Tetragonal CsNaSnN2 from first principles

This crystal was derived from CsLiSnN2 (P-4m2; itself a randomly generated crystal) by replacing Li by Na.

How was it computed?
PBEsol: plane-wave DFT (VASP), gave the structure
PET-OMat-S: machine-learned potential, relaxed for itself

Computing times, on virtual CPUs of a shared server
Method | k-points | One run
PBEsol (VASP) | 9×9×5 | 55 s on 1 CPU
r2SCAN+rVV10 (VASP) | 9×9×5 | 7.3 min on 1 CPU
PET-OMat-S | n/a | under 1 s on 1 CPU
One run is the wall time to compute the 5-atom cell from scratch, at fixed geometry with those k-points, plus any analysis of its bands, orbitals and charges, which differs between methods.

A machine-learned potential finds that this structure, once disturbed, distorts and gains at least 6 meV per atom. The density of states is a broadened average over interpolated bands, and can be 20% or more from the value at the Fermi level itself. The orbitals' densities at the program's own Fermi level add up to more than the PBEsol density of states. Two such values in three are over 10% too low, and some by half.

Where are the atoms?
The crystal is tetragonal (P-4m2). Its primitive cell in JSON:
{"lattice_angstrom": [[3.9737, 0.0, 0.0], [0.0, 3.9737, 0.0], [0.0, 0.0, 6.8082]], "species": ["Na", "N", "N", "Sn", "Cs"], "fractional": [[0.0, 0.0, 0.5], [0.5, 0.0, 0.3518], [0.0, 0.5, 0.6482], [0.5, 0.5, 0.5], [0.0, 0.0, 0.0]]}

What is known of its stability?
At 0 K, PET-OMat-S finds almost no stiffness against one strain. In PBEsol it is unstable against its elements.

What does the calculation predict?
Property | PBEsol | PET-OMat-S
Formation energy (eV/atom) | 0.268 | 0.307
Volume per atom (Å³) | 21.50 | 22.63
Density of states at E_F (states/eV per atom) | 0.06 | n/a

It has no band gap in PBEsol, and the states at the Fermi level are mainly N p.